Relaxed point defects in Co6Al19 (C2/m)

Each is one defect in a periodic cell, named by the atoms that it adds and removes. Nearby atoms may have rearranged, and its site needn't be the most stable one. Unless it was free, the lattice is the bulk crystal's, which may come from another functional.

One Co vacancy (Al76Co23), relaxed in r2SCAN:
99
Lattice="-7.5212 4.0264 0.0031 -3.8903 0 11.6981 7.5212 12.0791 -0.0031" pbc="T T T"
Al -0.019 2.013 0.03
Al 0.017 6.046 0.014
Al 0.008 10.06 0.006
Al -0.01 14.098 -0.001
Co 1.422 4.013 0.204
Co -1.404 8.042 0.206
Co 1.433 12.09 0.185
Co 6.082 12.084 0.185
Al -3.754 8.025 0.329
Al 3.754 12.083 0.271
Al -2.403 2.325 1.27
Al -5.181 5.814 1.337
Al -2.371 5.759 1.308
Al 2.356 6.253 1.324
Al 5.151 9.785 1.282
Al 2.357 9.857 1.327
Al -2.362 10.329 1.28
Al 2.329 14.329 1.328
Al -7.208 4.022 2.027
Al -0.276 4.038 1.967
Al 0.355 8.054 2.033
Al -0.233 12.089 1.977
Al -2.149 8.048 2.534
Al 5.311 12.096 2.5
Al -5.293 8.055 2.758
Al 2.292 12.088 2.794
Al -3.783 4.069 3.213
Al 3.767 8.025 3.186
Co -3.73 1.854 3.276
Co -3.724 6.289 3.311
Co -3.71 9.824 3.274
Co 3.809 10.251 3.277
Al -1.418 2.27 3.856
Al -6.162 5.83 3.908
Al -1.394 5.808 3.9
Al 1.387 9.865 3.935
Al -1.389 10.302 3.874
Al -1.405 13.875 3.89
Al 1.353 14.317 3.932
Al 1.366 6.23 3.95
Co 0.205 4.007 4.285
Co 0.204 12.083 4.31
Co -0.237 8.067 4.442
Co -7.809 4.068 4.454
Al -2.762 8.058 4.939
Al 4.651 12.094 4.873
Al -3.83 2.467 5.59
Al -3.763 5.606 5.594
Al -5.361 8 5.592
Al 3.75 9.61 5.573
Al -3.789 10.47 5.582
Al 2.12 12.065 5.648
Al -6.063 4.023 6.094
Al -7.632 6.432 6.128
Al 1.519 8.033 6.054
Al -0.098 10.477 6.124
Al -0.101 13.612 6.133
Al -0.118 5.456 6.16
Al -8.673 3.93 6.724
Al -1.027 7.976 6.791
Co -3.58 8.032 7.252
Co 3.91 12.111 7.256
Co -4.142 4.047 7.411
Co -4.097 12.053 7.389
Al -5.25 1.823 7.795
Al -2.409 2.312 7.79
Al -2.466 5.757 7.838
Al -5.242 6.3 7.776
Al -5.261 9.799 7.766
Al 2.261 10.246 7.765
Al -2.48 10.273 7.823
Al -2.509 13.83 7.835
Co -0.152 6.077 8.433
Co -0.17 9.862 8.425
Co -0.189 14.355 8.413
Al -7.601 7.756 8.484
Al -0.118 12.096 8.538
Al -6.172 4.067 8.929
Al 1.314 7.995 8.886
Al -9.274 4.046 9.151
Al -1.656 8 9.18
Al -3.635 3.997 9.729
Al -4.177 8.072 9.68
Al -3.672 12.069 9.724
Al 3.263 12.056 9.672
Al -6.235 1.813 10.369
Al -1.495 5.686 10.408
Al -9.042 6.347 10.399
Al -6.227 6.305 10.378
Al -6.232 9.786 10.367
Al -1.526 10.327 10.411
Al 1.288 10.25 10.362
Al -1.535 13.834 10.415
Al -7.668 4.071 11.355
Al -0.121 8.032 11.407
Co -9.995 4.042 11.493
Co -5.341 4.051 11.484
Co -2.444 8.051 11.517
Co -5.326 12.065 11.518
